Relaxed point defects in AsP3B4 (P-43m)

Each is one defect in a periodic cell, named by the atoms that it adds and removes. Nearby atoms may have rearranged, and its site needn't be the most stable one. Unless it was free, the lattice is the bulk crystal's, which may come from another functional.

One P vacancy (As9B36P26, charge -2, atomic moments summing to 0.5 μB), loosely relaxed in r2SCAN+rVV10:
71
Lattice="0 -4.5909 -9.1817 -9.1817 0 4.5909 -4.5909 9.1817 0" pbc="T T T"
B -3.43 1.188 -7.986
B -5.781 3.439 -7.989
P -4.577 -2.292 -6.894
P -6.887 0.001 -6.875
P -2.293 -0.019 -6.907
P -4.602 2.316 -6.884
P -6.891 4.617 -6.868
B -5.757 -3.407 -5.784
B -8.01 -1.18 -5.752
B -3.415 -1.173 -5.771
B -5.77 1.181 -5.764
B -8.014 3.404 -5.78
B -3.42 3.428 -5.77
B -5.87 5.73 -5.731
As -9.178 -4.553 -4.552
P -6.868 -2.302 -4.586
P -2.294 -2.314 -4.612
As -4.581 -0.001 -4.592
P -11.48 2.293 -4.581
P -6.893 2.295 -4.592
As -9.179 4.589 -4.593
As -4.614 4.631 -4.628
As -9.208 -0.041 -4.549
B -7.862 -3.485 -3.482
B -5.759 -1.173 -3.416
B -1.187 -1.188 -3.428
B -10.461 -1.141 -3.448
B -8.003 1.155 -3.414
B -3.414 1.18 -3.414
B -10.344 3.399 -3.408
B -5.763 3.413 -3.423
B -8.02 5.782 -3.407
P -6.881 -0.015 -2.291
P -2.286 0.002 -2.293
P -9.171 2.277 -2.295
P -4.591 2.302 -2.299
P -11.461 4.594 -2.296
P -6.887 4.595 -2.303
P -9.187 6.887 -2.283
P -4.595 6.89 -2.298
B -3.42 -1.171 -1.172
B -10.364 1.161 -1.188
B -5.759 1.182 -1.19
B -1.181 1.189 -1.163
B -8.004 3.408 -1.181
B -3.422 3.401 -1.189
B -10.359 5.766 -1.165
B -5.773 5.769 -1.175
B -7.893 -1.124 -1.122
As -9.178 -0.035 -0.034
As -4.596 0.011 0.01
P -11.473 2.298 -0.003
P -6.885 2.29 -0.002
P -2.29 2.319 0.02
As -9.174 4.593 0.002
As -4.588 4.593 0.002
P -11.48 6.891 -0.004
P -6.883 6.9 0.007
B -8.022 1.17 1.168
B -3.418 1.181 1.17
B -10.361 3.414 1.177
B -5.771 3.412 1.179
B -12.603 5.769 1.167
B -8.005 5.769 1.183
B -10.354 7.993 1.185
P -6.888 0.001 2.296
P -9.18 2.297 2.304
P -11.483 4.59 2.298
P -9.186 6.885 2.303
B -10.354 5.758 3.414
B -12.61 8.009 3.423

One As vacancy (As8B36P27, charge -1, atomic moments summing to 0.9 μB), relaxed in r2SCAN+rVV10:
71
Lattice="0 -4.5909 -9.1817 -9.1817 0 4.5909 -4.5909 9.1817 0" pbc="T T T"
B -3.419 1.173 -8.003
B -5.814 3.335 -7.963
P -4.585 -2.305 -6.889
P -2.292 -0.007 -6.89
P -4.591 2.305 -6.9
P -6.857 4.582 -6.914
B -5.773 -3.41 -5.77
B -8.007 -1.189 -5.768
B -3.415 -1.184 -5.771
B -5.763 1.171 -5.774
B -8.001 3.418 -5.778
B -3.414 3.416 -5.774
B -5.767 5.76 -5.783
P -6.898 -2.316 -4.585
P -2.29 -2.303 -4.597
As -9.187 -0.003 -4.593
As -4.59 -0.007 -4.595
P -11.51 2.329 -4.577
P -6.882 2.293 -4.597
P -2.295 2.296 -4.592
As -9.186 4.589 -4.595
As -4.59 4.594 -4.59
B -7.939 -3.386 -3.383
B -10.357 -1.194 -3.418
B -5.762 -1.183 -3.42
B -1.185 -1.18 -3.414
B -8.008 1.171 -3.42
B -3.417 1.165 -3.421
B -10.365 3.412 -3.408
B -5.767 3.41 -3.417
B -8.008 5.761 -3.421
P -9.173 -2.329 -2.327
P -6.883 -0.007 -2.3
P -2.285 0.001 -2.288
P -9.181 2.295 -2.299
P -4.584 2.29 -2.296
P -11.487 4.597 -2.312
P -6.884 4.59 -2.297
P -9.177 6.886 -2.294
P -4.606 6.916 -2.262
B -1.225 1.215 -1.253
B -8.012 -1.186 -1.186
B -3.41 -1.18 -1.174
B -10.36 1.173 -1.181
B -5.768 1.173 -1.179
B -8.007 3.411 -1.18
B -3.406 3.401 -1.169
B -10.354 5.764 -1.176
B -5.775 5.766 -1.174
As -9.182 -0.005 -0.002
As -4.593 -0.004 0.005
P -6.887 2.292 0.001
P -2.267 2.264 -0.003
As -9.183 4.589 -0.002
As -4.589 4.588 0.001
P -11.479 6.888 0.003
P -6.876 6.89 0.005
B -8.013 1.176 1.176
B -3.407 1.169 1.172
B -10.356 3.411 1.174
B -5.768 3.408 1.176
B -12.606 5.776 1.188
B -8.012 5.762 1.171
B -10.375 8.011 1.189
P -6.921 0.011 2.329
P -9.186 2.279 2.308
P -11.478 4.593 2.301
P -6.887 4.586 2.297
P -9.186 6.888 2.297
B -10.372 5.778 3.421
B -12.599 8.005 3.417

One As vacancy (As8B36P27, charge -2, atomic moments summing to 0.5 μB), loosely relaxed in r2SCAN+rVV10:
71
Lattice="0 -4.5909 -9.1817 -9.1817 0 4.5909 -4.5909 9.1817 0" pbc="T T T"
B -3.419 1.185 -8.008
B -5.804 3.38 -7.972
P -4.588 -2.308 -6.882
P -6.882 -0.002 -6.879
P -2.296 0.001 -6.892
P -4.603 2.32 -6.919
P -6.855 4.58 -6.911
B -5.785 -3.419 -5.77
B -7.997 -1.193 -5.759
B -3.414 -1.183 -5.769
B -5.753 1.174 -5.773
B -8.002 3.425 -5.772
B -3.417 3.407 -5.789
B -5.774 5.768 -5.781
P -6.912 -2.332 -4.574
P -2.29 -2.3 -4.59
As -9.175 -0.006 -4.593
As -4.583 -0.01 -4.582
P -11.511 2.327 -4.604
P -6.881 2.294 -4.599
As -9.195 4.587 -4.589
As -4.59 4.585 -4.608
B -7.987 -3.381 -3.382
B -10.355 -1.187 -3.413
B -5.766 -1.193 -3.423
B -1.174 -1.183 -3.409
B -8.007 1.176 -3.416
B -3.405 1.167 -3.414
B -10.384 3.41 -3.41
B -5.766 3.411 -3.418
B -8.01 5.76 -3.418
P -9.172 -2.323 -2.321
P -6.886 -0.01 -2.298
P -2.274 -0.006 -2.279
P -9.188 2.301 -2.3
P -4.585 2.291 -2.294
P -11.517 4.603 -2.328
P -6.881 4.592 -2.294
P -9.182 6.88 -2.292
P -4.583 6.908 -2.27
B -8.02 -1.184 -1.182
B -3.407 -1.187 -1.178
B -10.362 1.175 -1.178
B -5.767 1.168 -1.178
B -1.231 1.229 -1.232
B -8.006 3.412 -1.178
B -3.413 3.408 -1.169
B -10.37 5.751 -1.185
B -5.772 5.775 -1.178
As -9.178 0.001 0.004
As -4.582 -0.011 -0.001
P -11.478 2.301 -0.003
P -6.888 2.29 0.004
P -2.276 2.276 0.004
As -9.181 4.596 0
As -4.592 4.595 0.002
P -11.482 6.881 0
P -6.857 6.909 0.012
B -8.006 1.169 1.188
B -3.409 1.168 1.177
B -10.354 3.409 1.179
B -5.768 3.408 1.178
B -12.619 5.762 1.176
B -7.997 5.77 1.172
B -10.368 8.01 1.181
P -6.916 -0.019 2.326
P -9.176 2.278 2.317
P -11.478 4.596 2.3
P -9.18 6.888 2.297
B -10.366 5.775 3.429
B -12.568 7.96 3.37

One B vacancy (As9B35P27, charge -3), relaxed in r2SCAN+rVV10:
71
Lattice="0 -4.5909 -9.1817 -9.1817 0 4.5909 -4.5909 9.1817 0" pbc="T T T"
B -3.429 1.19 -8.001
B -5.763 3.432 -8.033
P -4.582 -2.304 -6.894
P -2.304 0.008 -6.889
P -4.596 2.313 -6.89
P -6.879 4.593 -6.89
B -5.769 -3.393 -5.78
B -7.983 -1.175 -5.771
B -3.42 -1.176 -5.767
B -5.764 1.175 -5.773
B -8.01 3.42 -5.767
B -3.391 3.403 -5.769
B -5.783 5.795 -5.767
P -6.912 -2.325 -4.592
P -2.304 -2.301 -4.579
As -9.179 -0.019 -4.583
As -4.589 0.003 -4.582
P -11.481 2.305 -4.588
P -6.885 2.291 -4.591
P -2.301 2.29 -4.585
As -9.201 4.589 -4.587
As -4.593 4.589 -4.613
As -9.081 -4.498 -4.496
B -10.373 -1.177 -3.387
B -5.774 -1.198 -3.444
B -1.18 -1.18 -3.409
B -7.999 1.159 -3.411
B -3.405 1.166 -3.418
B -10.358 3.399 -3.387
B -5.767 3.414 -3.418
B -8.025 5.766 -3.407
P -9.187 -2.317 -2.316
P -6.885 -0.026 -2.301
P -2.284 0.004 -2.279
P -9.171 2.284 -2.3
P -4.586 2.29 -2.299
P -11.5 4.585 -2.321
P -6.889 4.594 -2.294
P -9.196 6.878 -2.293
P -4.58 6.89 -2.29
B -8.038 -1.187 -1.184
B -3.416 -1.184 -1.183
B -1.163 1.147 -1.166
B -10.36 1.172 -1.174
B -5.775 1.167 -1.185
B -8.01 3.413 -1.174
B -3.415 3.407 -1.176
B -10.373 5.737 -1.186
B -5.771 5.773 -1.179
As -9.173 0.002 0.009
As -4.591 -0.004 -0.001
P -6.888 2.294 0.002
P -2.278 2.29 -0.005
As -9.183 4.599 0.009
As -4.59 4.595 0.001
P -11.486 6.876 -0.014
P -6.879 6.905 0.009
B -8.014 1.182 1.19
B -3.409 1.18 1.164
B -10.355 3.405 1.176
B -5.77 3.414 1.176
B -12.608 5.757 1.166
B -8 5.766 1.172
B -10.373 7.998 1.172
P -6.89 -0.002 2.307
P -9.18 2.296 2.314
P -11.476 4.588 2.293
P -6.895 4.598 2.294
P -9.183 6.884 2.298
B -10.363 5.762 3.422
B -12.625 8.012 3.427

One B vacancy (As9B35P27, charge -1), relaxed in r2SCAN+rVV10:
71
Lattice="0 -4.5909 -9.1817 -9.1817 0 4.5909 -4.5909 9.1817 0" pbc="T T T"
B -3.428 1.193 -7.996
B -5.724 3.48 -7.973
P -4.57 -2.295 -6.906
P -2.314 0.019 -6.882
P -4.594 2.308 -6.859
P -6.911 4.59 -6.868
B -5.738 -3.398 -5.81
B -7.985 -1.162 -5.814
B -3.415 -1.174 -5.765
B -5.766 1.171 -5.764
B -8.026 3.406 -5.764
B -3.396 3.386 -5.73
B -5.816 5.776 -5.743
P -6.917 -2.338 -4.683
P -2.317 -2.292 -4.561
As -9.181 -0.021 -4.599
As -4.597 -0.019 -4.575
P -11.463 2.298 -4.576
P -6.891 2.289 -4.591
P -2.294 2.279 -4.572
As -9.201 4.586 -4.584
As -4.598 4.604 -4.583
As -9.048 -4.397 -4.404
B -10.405 -1.161 -3.412
B -5.79 -1.224 -3.44
B -1.171 -1.176 -3.398
B -7.999 1.147 -3.42
B -3.39 1.16 -3.383
B -10.331 3.373 -3.384
B -5.774 3.414 -3.417
B -8.023 5.76 -3.406
P -9.311 -2.35 -2.347
P -6.895 -0.048 -2.32
P -2.266 -0.002 -2.257
P -9.156 2.268 -2.296
P -4.598 2.287 -2.299
P -11.506 4.506 -2.321
P -6.887 4.599 -2.29
P -9.205 6.869 -2.299
P -4.584 6.933 -2.246
B -8.028 -1.25 -1.244
B -3.409 -1.178 -1.178
B -10.356 1.166 -1.178
B -5.779 1.153 -1.193
B -8 3.409 -1.178
B -3.432 3.417 -1.186
B -10.385 5.739 -1.204
B -5.765 5.788 -1.168
B -1.124 1.202 -1.126
As -9.182 -0.036 -0.027
As -4.597 -0.006 -0.006
P -6.884 2.285 -0.007
P -2.31 2.31 -0.014
As -9.182 4.602 -0.017
As -4.594 4.604 0.003
P -11.495 6.862 -0.027
P -6.858 6.931 0.003
B -8.004 1.158 1.159
B -3.41 1.177 1.158
B -10.356 3.414 1.166
B -5.765 3.411 1.168
B -12.603 5.785 1.196
B -7.981 5.796 1.161
B -10.371 7.988 1.157
P -6.872 0.002 2.289
P -9.179 2.3 2.279
P -11.481 4.59 2.293
P -6.885 4.604 2.277
P -9.189 6.88 2.289
B -10.364 5.755 3.412
B -12.563 8.078 3.491

One B vacancy (As9B35P27, charge -2, atomic moments summing to 0.6 μB), relaxed in r2SCAN+rVV10:
71
Lattice="0 -4.5909 -9.1817 -9.1817 0 4.5909 -4.5909 9.1817 0" pbc="T T T"
B -3.43 1.195 -7.997
B -5.75 3.455 -7.999
P -4.572 -2.296 -6.898
P -2.308 0.017 -6.886
P -4.596 2.312 -6.872
P -6.897 4.596 -6.875
B -5.748 -3.397 -5.798
B -7.98 -1.168 -5.792
B -3.415 -1.171 -5.764
B -5.765 1.173 -5.766
B -8.021 3.414 -5.767
B -5.802 5.788 -5.752
B -3.395 3.394 -5.746
P -6.909 -2.334 -4.641
P -2.311 -2.296 -4.568
As -9.177 -0.02 -4.592
As -4.594 -0.009 -4.576
P -11.469 2.3 -4.583
P -6.89 2.292 -4.592
P -2.296 2.284 -4.578
As -9.199 4.587 -4.584
As -4.595 4.599 -4.597
As -9.088 -4.464 -4.47
B -10.389 -1.164 -3.398
B -5.783 -1.214 -3.442
B -1.176 -1.176 -3.404
B -7.997 1.152 -3.415
B -3.399 1.165 -3.399
B -10.342 3.383 -3.387
B -5.772 3.415 -3.419
B -8.025 5.764 -3.405
P -9.252 -2.335 -2.332
P -6.89 -0.038 -2.311
P -2.276 0.002 -2.269
P -9.161 2.275 -2.298
P -4.594 2.292 -2.299
P -11.502 4.539 -2.322
P -6.888 4.595 -2.292
P -9.202 6.871 -2.294
P -4.583 6.914 -2.267
B -8.032 -1.222 -1.215
B -3.416 -1.178 -1.181
B -10.356 1.17 -1.175
B -5.777 1.16 -1.188
B -1.149 1.183 -1.15
B -8.003 3.409 -1.174
B -3.427 3.413 -1.179
B -10.382 5.732 -1.196
B -5.77 5.781 -1.174
As -9.174 -0.02 -0.013
As -4.594 -0.003 0
P -6.885 2.289 0
P -2.294 2.307 -0.007
As -9.181 4.6 -0.005
As -4.592 4.603 0.004
P -11.49 6.865 -0.021
P -6.871 6.918 0.004
B -8.009 1.166 1.173
B -3.409 1.181 1.161
B -10.355 3.409 1.172
B -5.765 3.412 1.172
B -12.606 5.772 1.185
B -7.99 5.781 1.167
B -10.372 7.991 1.162
P -6.876 0 2.297
P -9.173 2.301 2.294
P -11.479 4.587 2.293
P -6.887 4.602 2.285
P -9.187 6.88 2.293
B -10.363 5.756 3.417
B -12.59 8.046 3.458

One interstitial P atom (As9B36P28, charge +1), loosely relaxed in r2SCAN+rVV10:
73
Lattice="0 -4.5909 -9.1817 -9.1817 0 4.5909 -4.5909 9.1817 0" pbc="T T T"
B -3.417 1.171 -7.987
B -5.74 3.42 -7.952
P -4.543 -2.281 -6.94
P -2.306 -0.01 -6.863
P -4.584 2.282 -6.84
P -6.884 4.6 -6.844
B -5.711 -3.538 -6.041
B -8.102 -0.98 -5.991
B -3.438 -1.193 -5.728
B -5.795 1.186 -5.734
B -3.441 3.324 -5.656
B -8.027 3.427 -5.731
B -5.793 5.764 -5.701
P -7.129 -2.436 -5.462
As -9.137 -4.562 -4.561
As -9.159 -0.005 -4.56
P -11.475 2.286 -4.572
As -9.252 4.644 -4.556
P -2.311 -2.286 -4.542
As -4.63 -0.012 -4.545
P -2.331 2.246 -4.542
P -6.901 2.314 -4.55
As -4.604 4.577 -4.537
P -6.563 -2.504 -3.597
B -10.343 -1.199 -3.39
B -1.183 -1.172 -3.376
B -3.427 1.15 -3.362
B -7.993 1.18 -3.373
B -10.387 3.394 -3.378
B -5.782 3.417 -3.367
B -8.026 5.805 -3.372
B -8.059 -3.56 -3.11
B -5.66 -0.992 -3.091
P -9.192 2.294 -2.267
P -4.594 2.303 -2.252
P -6.903 4.605 -2.266
P -4.59 6.894 -2.272
P -9.219 -2.29 -2.197
P -2.281 0.004 -2.248
P -6.904 0.099 -2.141
P -11.502 4.447 -2.134
P -9.078 6.924 -2.144
B -10.381 1.169 -1.158
B -1.15 1.203 -1.163
B -8.014 3.424 -1.154
B -3.401 3.417 -1.158
B -5.768 5.786 -1.159
B -8.02 -1.169 -1.118
B -3.335 -1.14 -1.085
B -5.759 1.241 -1.083
B -10.357 5.734 -1.148
As -9.212 0.003 0.023
As -4.576 0.01 0.038
P -6.887 2.338 0.043
P -2.27 2.299 0.009
As -9.18 4.599 0.031
As -4.581 4.609 -0.003
P -11.482 6.848 -0.003
P -6.836 6.933 0.042
B -7.994 5.833 1.15
B -10.348 7.927 1.123
B -8.02 1.179 1.158
B -3.373 1.183 1.175
B -10.41 3.418 1.152
B -5.756 3.457 1.178
B -12.602 5.764 1.201
P -6.885 -0.106 2.177
P -9.246 2.315 2.23
P -6.882 4.696 2.225
P -11.477 4.594 2.315
P -9.182 6.892 2.316
B -10.35 5.761 3.437
B -12.576 8 3.424

One interstitial P atom (As9B36P28, charge -1), loosely relaxed in r2SCAN+rVV10:
73
Lattice="0 -4.5909 -9.1817 -9.1817 0 4.5909 -4.5909 9.1817 0" pbc="T T T"
B -3.495 1.241 -8.018
B -5.794 3.451 -7.995
P -4.578 -2.293 -6.923
P -6.882 0.004 -6.886
P -2.395 0.076 -6.926
P -4.626 2.337 -6.892
P -7.007 4.524 -6.901
P -0.933 -1.981 -6.582
B -5.721 -3.415 -5.815
B -8.001 -1.191 -5.774
B -3.454 -1.164 -5.777
B -5.778 1.192 -5.772
B -8.042 3.354 -5.755
B -3.414 3.426 -5.798
B -6.121 5.647 -5.683
P -6.787 -2.287 -4.664
As -4.612 4.66 -4.661
As -9.17 -4.544 -4.561
As -9.185 -0.046 -4.562
As -4.583 0.027 -4.602
P -11.487 2.288 -4.592
P -6.885 2.293 -4.586
As -9.184 4.568 -4.59
P -2.431 -2.324 -4.507
B -7.744 -3.504 -3.557
B -10.606 -1.098 -3.554
B -5.723 -1.169 -3.43
B -1.189 -1.206 -3.435
B -7.978 1.136 -3.404
B -3.4 1.19 -3.43
B -10.298 3.329 -3.424
B -5.766 3.431 -3.444
B -8.086 5.749 -3.344
P -2.28 -0.002 -2.308
P -6.765 0.057 -2.309
P -9.138 2.251 -2.305
P -4.586 2.337 -2.338
P -11.37 4.507 -2.326
P -6.892 4.589 -2.3
P -9.2 6.883 -2.26
P -4.592 6.894 -2.293
P -8.246 -2.626 -1.995
B -3.416 -1.17 -1.179
B -10.358 1.162 -1.215
B -5.715 1.228 -1.204
B -1.171 1.191 -1.193
B -7.99 3.396 -1.184
B -3.45 3.429 -1.235
B -5.783 5.774 -1.189
B -7.664 -1.061 -1.089
B -10.337 5.755 -1.144
As -9.158 -0.06 -0.065
P -2.368 2.294 -0.094
As -4.598 0.003 -0.006
P -11.463 2.3 -0.025
P -6.872 2.287 -0.01
As -9.148 4.579 0.003
As -4.608 4.604 -0.018
P -6.885 6.903 -0.001
P -11.361 6.91 0.101
B -3.438 1.175 1.133
B -8.004 1.159 1.153
B -10.352 3.411 1.163
B -5.774 3.414 1.163
B -12.6 5.798 1.167
B -7.998 5.77 1.184
B -10.294 7.999 1.259
P -6.874 0.005 2.298
P -9.166 2.289 2.278
P -11.484 4.588 2.277
P -9.177 6.85 2.34
B -10.371 5.73 3.419
B -12.605 8.021 3.422

One interstitial P atom (As9B36P28, charge -3), relaxed in r2SCAN+rVV10:
73
Lattice="0 -4.5909 -9.1817 -9.1817 0 4.5909 -4.5909 9.1817 0" pbc="T T T"
B -3.441 1.167 -8.007
B -5.711 3.428 -7.961
P -4.583 -2.293 -6.907
P -2.32 -0.002 -6.891
P -4.656 2.215 -6.852
P -6.869 4.601 -6.876
B -5.809 -3.423 -5.876
B -3.42 -1.198 -5.762
B -5.829 1.114 -5.765
B -5.708 5.78 -5.821
B -3.535 3.171 -5.665
B -8.034 3.441 -5.744
P -7.061 -2.217 -5.023
As -9.094 -4.545 -4.555
P -2.228 -2.303 -4.62
As -9.176 0.006 -4.632
P -2.341 2.213 -4.57
P -11.477 2.273 -4.607
P -6.897 2.28 -4.59
As -4.596 4.555 -4.601
As -4.616 -0.068 -4.544
As -9.254 4.663 -4.518
B -8.033 -3.096 -3.626
B -1.15 -1.176 -3.404
B -10.391 -1.136 -3.435
B -7.953 1.109 -3.409
B -3.4 1.099 -3.368
B -10.34 3.292 -3.391
B -5.769 3.39 -3.407
B -7.896 5.797 -3.426
B -5.573 -1.181 -3.135
P -6.285 -2.961 -2.894
P -9.184 -2.22 -2.36
P -4.149 -2.112 -2.25
P -2.199 0.046 -2.254
P -9.147 2.217 -2.308
P -4.574 2.27 -2.299
P -6.865 4.581 -2.296
P -4.594 6.881 -2.274
P -6.818 -0.009 -2.234
P -11.491 4.119 -2.088
B -8.006 -1.177 -1.175
B -10.374 1.141 -1.178
B -1.109 1.219 -1.199
B -8.016 3.407 -1.201
B -3.405 3.398 -1.195
B -5.763 5.772 -1.16
B -3.173 -1.062 -1.074
B -5.751 1.196 -1.145
B -10.663 5.547 -1.135
As -9.219 4.618 -0.064
As -9.174 -0.011 -0.009
As -4.545 -0.007 0.007
P -6.882 2.312 -0.001
P -2.269 2.297 -0.019
As -4.581 4.579 -0.014
P -11.544 6.822 0.006
P -6.804 6.929 0.05
B -8.016 1.182 1.146
B -10.417 3.402 1.088
B -8.003 5.821 1.116
B -10.369 7.953 1.12
B -3.396 1.188 1.174
B -5.78 3.428 1.167
B -12.638 5.747 1.203
P -6.877 -0.029 2.233
P -9.225 2.331 2.204
P -6.925 4.641 2.22
P -11.475 4.571 2.27
P -9.181 6.901 2.284
B -8.126 3.516 3.173
B -10.373 5.763 3.387
B -12.575 8.009 3.414

One interstitial P atom (As9B36P28, charge +2, atomic moments summing to 0.5 μB), relaxed in r2SCAN+rVV10:
73
Lattice="0 -4.5909 -9.1817 -9.1817 0 4.5909 -4.5909 9.1817 0" pbc="T T T"
B -3.428 1.174 -8.005
B -5.775 3.412 -7.973
P -4.577 -2.287 -6.907
P -2.304 0.011 -6.885
P -4.604 2.279 -6.88
P -6.898 4.599 -6.876
B -5.757 -3.418 -5.821
B -3.411 -1.187 -5.773
B -8.063 -1.108 -5.839
B -5.791 1.179 -5.759
B -8.018 3.425 -5.757
B -5.783 5.764 -5.764
B -3.473 3.344 -5.702
P -6.918 -2.259 -4.811
P -2.275 -2.286 -4.594
As -9.197 0.016 -4.584
As -4.567 0.019 -4.618
P -11.49 2.278 -4.601
P -6.893 2.312 -4.579
P -2.309 2.272 -4.573
As -9.204 4.61 -4.572
As -4.605 4.598 -4.574
B -8.098 -3.401 -3.414
B -10.386 -1.161 -3.421
B -1.177 -1.173 -3.403
B -5.805 -1.056 -3.421
B -8.025 1.202 -3.42
B -3.423 1.163 -3.387
B -10.355 3.361 -3.427
B -5.764 3.407 -3.405
B -7.943 5.743 -3.432
P -6.464 -2.674 -2.665
P -9.249 -2.26 -2.272
P -2.266 0.023 -2.286
P -6.92 0.091 -2.261
P -9.182 2.286 -2.284
P -4.587 2.3 -2.285
P -11.51 4.368 -2.261
P -6.862 4.579 -2.282
P -8.929 6.913 -2.275
P -4.605 6.889 -2.279
B -8.02 -1.16 -1.163
B -10.373 1.176 -1.174
B -5.766 1.209 -1.158
B -1.177 1.207 -1.18
B -8.004 3.412 -1.185
B -3.418 3.415 -1.174
B -5.771 5.771 -1.161
B -3.339 -1.12 -1.118
B -10.409 5.749 -1.048
As -9.197 0.018 0.016
As -4.601 0.012 0.01
P -6.886 2.309 0.014
P -2.3 2.303 -0.001
As -9.159 4.564 0.022
As -4.591 4.592 0.002
P -6.863 6.892 0.03
As -4.618 9.157 -0.024
P -11.52 6.916 0.092
B -8.012 1.187 1.176
B -3.412 1.179 1.169
B -10.381 3.418 1.175
B -5.773 3.425 1.177
B -12.627 5.761 1.213
B -8.019 5.797 1.172
B -10.357 8.013 1.199
P -6.898 0.003 2.286
P -9.194 2.305 2.279
P -11.485 4.592 2.306
P -6.897 4.613 2.274
P -9.189 6.897 2.312
B -10.369 5.767 3.41
B -12.595 8.001 3.412

One interstitial As atom (As10B36P27, charge +1), loosely relaxed in r2SCAN+rVV10:
73
Lattice="0 -4.5909 -9.1817 -9.1817 0 4.5909 -4.5909 9.1817 0" pbc="T T T"
B -3.398 1.157 -7.994
B -5.732 3.403 -7.977
P -4.506 -2.288 -6.943
P -2.275 -0.02 -6.874
P -4.571 2.277 -6.862
P -6.865 4.584 -6.859
B -5.642 -3.527 -6.023
B -8.087 -0.99 -6.021
B -5.771 1.176 -5.754
P -7.313 -2.653 -5.726
B -3.4 -1.197 -5.745
B -3.43 3.322 -5.68
B -8.003 3.41 -5.745
B -5.799 5.744 -5.69
As -9.143 -0.022 -4.573
As -4.58 -0.003 -4.577
P -2.308 2.245 -4.565
P -11.455 2.271 -4.58
P -6.878 2.295 -4.561
As -13.72 4.607 -4.576
As -9.204 4.613 -4.556
P -2.301 -2.299 -4.541
As -4.589 4.564 -4.543
As -6.761 -2.388 -3.782
B -10.325 -1.22 -3.397
B -1.166 -1.184 -3.385
B -7.974 1.161 -3.387
B -3.404 1.15 -3.381
B -10.368 3.383 -3.388
B -5.764 3.398 -3.376
B -8.007 5.784 -3.372
B -5.583 -1.009 -3.148
B -12.707 5.566 -3.082
P -2.275 -0.009 -2.268
P -9.164 2.282 -2.274
P -4.572 2.288 -2.263
P -6.878 4.589 -2.269
P -4.572 6.879 -2.281
P -9.228 -2.314 -2.173
P -6.876 0.063 -2.172
P -9.074 6.894 -2.163
P -11.47 4.442 -2.145
B -10.353 1.159 -1.168
B -1.159 1.184 -1.178
B -7.993 3.411 -1.158
B -3.386 3.406 -1.166
B -10.339 5.72 -1.156
B -5.749 5.77 -1.165
B -7.996 -1.192 -1.127
B -3.334 -1.161 -1.109
B -5.735 1.211 -1.102
As -9.182 -0.01 0.018
As -4.555 -0.01 0.03
P -6.861 2.317 0.03
P -2.257 2.283 -0.003
As -9.16 4.588 0.025
As -4.56 4.593 -0.008
P -11.46 6.83 -0.008
P -6.829 6.912 0.029
B -10.415 3.423 1.126
B -7.969 5.811 1.148
B -10.32 7.901 1.118
B -7.99 1.169 1.158
B -3.352 1.169 1.165
B -5.729 3.435 1.171
B -12.59 5.752 1.194
P -6.835 -0.137 2.189
P -9.276 2.316 2.205
P -6.853 4.676 2.22
P -11.466 4.584 2.305
P -9.154 6.867 2.31
B -10.336 5.747 3.428
B -12.56 7.977 3.418

One interstitial As atom (As10B36P27, charge +3), loosely relaxed in r2SCAN+rVV10:
73
Lattice="0 -4.5909 -9.1817 -9.1817 0 4.5909 -4.5909 9.1817 0" pbc="T T T"
As -0.025 -4.581 -9.168
B -3.49 1.236 -8.024
B -5.787 3.428 -7.98
P -4.575 -2.29 -6.916
P -1.114 -2.266 -6.868
P -6.878 0.002 -6.88
P -2.416 0.114 -6.892
P -4.627 2.326 -6.877
P -7.006 4.497 -6.89
B -5.701 -3.433 -5.826
B -7.983 -1.202 -5.772
B -3.439 -1.16 -5.763
B -5.772 1.188 -5.763
B -3.401 3.411 -5.787
B -8.044 3.356 -5.738
B -6.021 5.602 -5.615
P -6.764 -2.293 -4.679
As -9.164 -0.009 -4.592
As -4.59 0.027 -4.589
P -11.489 2.287 -4.589
P -6.89 2.285 -4.585
As -9.192 4.563 -4.585
As -4.575 4.599 -4.594
P -2.41 -2.293 -4.49
B -7.714 -3.617 -3.588
B -10.616 -1.005 -3.582
B -5.719 -1.174 -3.409
B -1.18 -1.201 -3.409
B -7.974 1.151 -3.393
B -3.397 1.187 -3.416
B -10.297 3.327 -3.421
B -5.772 3.424 -3.428
B -8.066 5.738 -3.363
As -8.25 -2.307 -2.293
P -2.295 0.004 -2.294
P -6.756 0.09 -2.292
P -9.138 2.257 -2.293
P -4.582 2.325 -2.321
P -11.345 4.476 -2.285
P -6.893 4.593 -2.289
P -9.185 6.883 -2.265
P -4.598 6.889 -2.286
B -3.409 -1.173 -1.171
B -10.355 1.176 -1.208
B -5.704 1.247 -1.178
B -1.167 1.202 -1.185
B -7.984 3.401 -1.179
B -3.458 3.456 -1.228
B -10.321 5.748 -1.151
B -5.784 5.781 -1.182
B -7.714 -0.99 -0.996
P -2.401 2.297 -0.11
As -9.208 -0.015 -0.014
As -4.605 -0.003 -0.006
P -11.467 2.297 -0.005
P -6.877 2.3 -0.001
As -9.152 4.576 0.013
As -4.629 4.609 -0.014
P -6.896 6.894 0.006
P -11.371 6.878 0.103
B -3.431 1.165 1.148
B -7.996 1.171 1.166
B -10.345 3.414 1.172
B -5.762 3.417 1.179
B -12.594 5.791 1.182
B -7.991 5.763 1.188
B -10.303 8 1.243
P -6.885 -0.002 2.294
P -9.175 2.293 2.285
P -11.482 4.589 2.282
P -9.179 6.853 2.32
B -10.368 5.746 3.416
B -12.595 8.006 3.414
